Relaxed crystal structures

Sr2La2MgTi3O12 (P1), relaxed in HSE06:
{"group": "P1", "cell": {"a": 5.542, "b": 5.542, "c": 7.807, "alpha": 89.96, "beta": 89.97, "gamma": 89.92}, "sites": [["Sr", "1a", 0, 0, 0], ["Sr", "1a", 0.4718, 0.4987, 0.4877], ["La", "1a", 0.5038, 0.4948, 0.0061], ["La", "1a", 0.9571, 0.9869, 0.4811], ["Mg", "1a", 0.4846, 0.9972, 0.2428], ["Ti", "1a", 0.4749, 0.9965, 0.7419], ["Ti", "1a", 0.9799, 0.4945, 0.7445], ["Ti", "1a", 0.9896, 0.4965, 0.2435], ["O", "1a", 0.2017, 0.7672, 0.2784], ["O", "1a", 0.216, 0.7725, 0.7067], ["O", "1a", 0.2596, 0.2848, 0.2121], ["O", "1a", 0.2638, 0.2728, 0.7759], ["O", "1a", 0.4833, 0.9272, 0.9813], ["O", "1a", 0.5101, 0.049, 0.5054], ["O", "1a", 0.7312, 0.7325, 0.7132], ["O", "1a", 0.7264, 0.72, 0.2695], ["O", "1a", 0.757, 0.2414, 0.7781], ["O", "1a", 0.7655, 0.239, 0.2146], ["O", "1a", 0.988, 0.5511, 0.9893], ["O", "1a", 0.9938, 0.4298, 0.4981]]}

La2MgSnO6 (P21/c), relaxed in HSE06:
{"group": "P2_1/c", "cell": {"a": 5.62, "b": 5.741, "c": 9.78, "beta": 124.92}, "sites": [["La", "4e", 0.2377, 0.0449, 0.7496], ["Mg", "2a", 0, 0, 0], ["Sn", "2d", 0.5, 0, 0.5], ["O", "4e", 0.1591, 0.2044, 0.4505], ["O", "4e", 0.2456, 0.709, 0.449], ["O", "4e", 0.3462, 0.0295, 0.2523]]}

La3AlO6 (Ia-3), relaxed in HSE06:
{"group": "Ia-3", "cell": {"a": 10.742}, "sites": [["La", "24d", 0.2855, 0, 0.25], ["Al", "8a", 0, 0, 0], ["O", "48e", 0.0802, 0.1243, 0.6204]]}
